Relaxed crystal structures

LiCr2F6 (C2/c), relaxed in r2SCAN:
{"group": "C2/c", "cell": {"a": 5.015, "b": 8.628, "c": 9.17, "beta": 93.27}, "sites": [["Cr", "4a", 0, 0, 0], ["Cr", "4e", 0, 0.3195, 0.25], ["Li", "4e", 0, 0.6579, 0.25], ["F", "8f", 0.3073, 0.3165, 0.1385], ["F", "8f", 0.8353, 0.1586, 0.1299], ["F", "8f", 0.8343, 0.4837, 0.1319]]}

LiV2F6 (P-31c), relaxed in r2SCAN:
{"group": "P-31c", "cell": {"a": 5.012, "c": 8.948}, "sites": [["Li", "2c", "1/3", "2/3", 0.25], ["V", "2b", 0, 0, 0], ["V", "2d", "2/3", "1/3", 0.25], ["F", "12i", 0.0034, 0.3349, 0.6286]]}

CuMn2F6 (C2/m), relaxed in r2SCAN:
{"group": "C2/m", "cell": {"a": 5.506, "b": 8.962, "c": 4.438, "beta": 93.52}, "sites": [["Cu", "2a", 0, 0, 0], ["Mn", "4h", 0, 0.3311, 0.5], ["F", "4i", 0.35, 0, 0.7383], ["F", "8j", 0.1525, 0.1608, 0.2526]]}

Mn2PdF6 (P-31m), relaxed in r2SCAN:
{"group": "P-31m", "cell": {"a": 5.432, "c": 4.602}, "sites": [["Pd", "1a", 0, 0, 0], ["Mn", "2d", "1/3", "2/3", 0.5], ["F", "6k", 0.3415, 0, 0.266]]}

CuMn2F6 (P321), relaxed in r2SCAN:
{"group": "P321", "cell": {"a": 9.071, "c": 4.637}, "sites": [["Cu", "3e", 0.3524, 0, 0], ["Mn", "1a", 0, 0, 0], ["Mn", "2d", "1/3", "2/3", 0.5229], ["Mn", "3f", 0.6862, 0, 0.5], ["F", "6g", 0.1304, 0.8975, 0.7728], ["F", "6g", 0.4446, 0.5501, 0.7529], ["F", "6g", 0.2193, 0.772, 0.2799]]}

LiFe2F6 (C2), relaxed in r2SCAN:
{"group": "C2", "cell": {"a": 15.05, "b": 8.679, "c": 4.597, "beta": 90.41}, "sites": [["Li", "2a", 0, 0, 0], ["Li", "4c", 0.1776, 0.5517, 0.0066], ["Fe", "2a", 0, 0.364, 0], ["Fe", "2b", 0, 0.6753, 0.5], ["Fe", "4c", 0.1565, 0.2007, 0.5004], ["Fe", "4c", 0.168, 0.8785, 0.4964], ["F", "4c", 0.055, 0.1957, 0.2398], ["F", "4c", 0.0581, 0.5275, 0.2348], ["F", "4c", 0.0592, 0.8523, 0.2667], ["F", "4c", 0.1064, 0.0315, 0.7461], ["F", "4c", 0.1063, 0.3653, 0.7608], ["F", "4c", 0.1109, 0.7013, 0.723], ["F", "4c", 0.218, 0.0427, 0.2455], ["F", "4c", 0.222, 0.372, 0.2773], ["F", "4c", 0.2316, 0.7088, 0.2705]]}

MgMn2F6 (C2/m), relaxed in r2SCAN:
{"group": "C2/m", "cell": {"a": 9.341, "b": 6.791, "c": 7.507, "beta": 111.18}, "sites": [["Mn", "2a", 0, 0, 0], ["Mn", "2c", 0, 0, 0.5], ["Mn", "4i", 0.3354, 0, 0.8287], ["Mg", "4i", 0.3367, 0, 0.3359], ["F", "4i", 0.1015, 0, 0.7972], ["F", "4i", 0.4308, 0, 0.1353], ["F", "4i", 0.7649, 0, 0.4735], ["F", "8j", 0.1774, 0.1913, 0.1771], ["F", "4h", 0, 0.3132, 0.5]]}

MnF2 (P-31m), relaxed in r2SCAN:
{"group": "P-31m", "cell": {"a": 5.405, "c": 4.515}, "sites": [["Mn", "1a", 0, 0, 0], ["Mn", "2d", "1/3", "2/3", 0.5], ["F", "6k", 0.3305, 0, 0.2578]]}

Mn2VF6 (P-31m), relaxed in r2SCAN:
{"group": "P-31m", "cell": {"a": 5.401, "c": 4.419}, "sites": [["V", "1a", 0, 0, 0], ["Mn", "2d", "1/3", "2/3", 0.5], ["F", "6k", 0.3281, 0, 0.2543]]}

Mn2VF6 (C2/m), relaxed in r2SCAN:
{"group": "C2/m", "cell": {"a": 9.482, "b": 6.834, "c": 7.59, "beta": 110.55}, "sites": [["Mn", "2a", 0, 0, 0], ["Mn", "2c", 0, 0, 0.5], ["Mn", "4i", 0.333, 0, 0.8309], ["V", "4i", 0.3343, 0, 0.3333], ["F", "4i", 0.1009, 0, 0.7967], ["F", "4i", 0.4342, 0, 0.1305], ["F", "4i", 0.7679, 0, 0.4668], ["F", "8j", 0.1697, 0.1936, 0.1692], ["F", "4h", 0, 0.3084, 0.5]]}

Mn2VF6 (Pbcn), relaxed in r2SCAN:
{"group": "Pbcn", "cell": {"a": 14.394, "b": 5.844, "c": 5.387}, "sites": [["V", "4c", 0, 0.1499, 0.25], ["Mn", "8d", 0.3347, 0.1619, 0.2417], ["F", "8d", 0.0883, 0.3861, 0.4111], ["F", "8d", 0.4243, 0.3886, 0.4212], ["F", "8d", 0.7568, 0.3891, 0.428]]}
